Relaxed crystal structures

LiTb2Ir2 (Immm), relaxed in r2SCAN+rVV10:
{"group": "Immm", "cell": {"a": 4.164, "b": 5.812, "c": 8.071}, "sites": [["Li", "2a", 0, 0, 0], ["Tb", "4j", 0.5, 0, 0.2939], ["Ir", "4h", 0, 0.2278, 0.5]]}

Li2IrSi3 (P63/mmc), relaxed in r2SCAN+rVV10:
{"group": "P6_3/mmc", "cell": {"a": 4.973, "c": 7.858}, "sites": [["Ir", "2a", 0, 0, 0], ["Si", "6h", 0.1711, 0.3422, 0.25], ["Li", "4f", "1/3", "2/3", 0.5585]]}

Li2IrF (P63/mmc), relaxed in r2SCAN+rVV10:
{"group": "P6_3/mmc", "cell": {"a": 2.667, "c": 13.479}, "sites": [["F", "2a", 0, 0, 0], ["Li", "4f", "1/3", "2/3", 0.0867], ["Ir", "2d", "2/3", "1/3", 0.25]]}

Li4Ir3F (P63/mmc), relaxed in r2SCAN+rVV10:
{"group": "P6_3/mmc", "cell": {"a": 2.652, "c": 30.873}, "sites": [["F", "2a", 0, 0, 0], ["Li", "4f", "1/3", "2/3", 0.0379], ["Ir", "4f", "2/3", "1/3", 0.1093], ["Li", "4f", "1/3", "2/3", 0.1797], ["Ir", "2d", "2/3", "1/3", 0.25]]}

Li5Ir4F (P63/mmc), relaxed in r2SCAN+rVV10:
{"group": "P6_3/mmc", "cell": {"a": 2.649, "c": 39.568}, "sites": [["F", "2a", 0, 0, 0], ["Li", "4f", "1/3", "2/3", 0.0296], ["Ir", "4f", "2/3", "1/3", 0.0853], ["Li", "4f", "1/3", "2/3", 0.1403], ["Ir", "4f", "2/3", "1/3", 0.1951], ["Li", "2c", "1/3", "2/3", 0.25]]}

Li5Ir4H (P63/mmc), relaxed in r2SCAN+rVV10:
{"group": "P6_3/mmc", "cell": {"a": 2.646, "c": 39.478}, "sites": [["H", "2a", 0, 0, 0], ["Li", "4f", "1/3", "2/3", 0.0294], ["Ir", "4f", "2/3", "1/3", 0.0849], ["Li", "4f", "1/3", "2/3", 0.14], ["Ir", "4f", "2/3", "1/3", 0.195], ["Li", "2c", "1/3", "2/3", 0.25]]}

Li2IrO3 (C2/m), relaxed in r2SCAN+rVV10:
{"group": "C2/m", "cell": {"a": 5.254, "b": 8.384, "c": 5.127, "beta": 110.25}, "sites": [["Ir", "4g", 0, 0.3457, 0], ["Li", "2a", 0, 0, 0], ["Li", "4h", 0, 0.8368, 0.5], ["Li", "2d", 0, 0.5, 0.5], ["O", "8j", 0.2588, 0.3262, 0.7779], ["O", "4i", 0.2412, 0, 0.7363]]}

Li2RhIr (P-6m2), relaxed in r2SCAN+rVV10:
{"group": "P-6m2", "cell": {"a": 2.64, "c": 8.656}, "sites": [["Ir", "1a", 0, 0, 0], ["Rh", "1b", 0, 0, 0.5], ["Li", "2h", "1/3", "2/3", 0.2514]]}

Li5RhIr4 (P-6m2), relaxed in r2SCAN+rVV10:
{"group": "P-6m2", "cell": {"a": 2.642, "c": 21.694}, "sites": [["Rh", "1a", 0, 0, 0], ["Li", "2h", "1/3", "2/3", 0.099], ["Ir", "2g", 0, 0, 0.1995], ["Li", "2h", "1/3", "2/3", 0.2996], ["Ir", "2g", 0, 0, 0.3998], ["Li", "1d", "1/3", "2/3", 0.5]]}

Li5Ir4F (R-3m), relaxed in r2SCAN+rVV10:
{"group": "R-3m", "cell": {"a": 2.65, "c": 118.537}, "sites": [["Li", "3a", 0, 0, 0], ["F", "6c", 0, 0, 0.6766], ["Li", "6c", 0, 0, 0.3531], ["Ir", "6c", 0, 0, 0.0384], ["Li", "6c", 0, 0, 0.3901], ["Ir", "6c", 0, 0, 0.075], ["Li", "6c", 0, 0, 0.4267], ["Ir", "6c", 0, 0, 0.1117], ["Li", "6c", 0, 0, 0.4633], ["Ir", "6c", 0, 0, 0.1483], ["Li", "3b", 0, 0, 0.5]]}

Li5Ir4F (P2/m), relaxed in r2SCAN+rVV10:
{"group": "P2/m", "cell": {"a": 4.651, "b": 2.657, "c": 20.133, "beta": 91.55}, "sites": [["F", "1a", 0, 0, 0], ["F", "1e", 0.5, 0.5, 0], ["Li", "2m", 0.3525, 0, 0.0575], ["Li", "2n", 0.8234, 0.5, 0.0597], ["Ir", "2m", 0.6611, 0, 0.1721], ["Li", "2n", 0.1763, 0.5, 0.1765], ["Ir", "2m", 0.3618, 0, 0.2867], ["Ir", "2n", 0.8614, 0.5, 0.2761], ["Li", "2m", 0.7043, 0, 0.3855], ["Ir", "2n", 0.1921, 0.5, 0.3913], ["Li", "1c", 0, 0, 0.5], ["Li", "1h", 0.5, 0.5, 0.5]]}
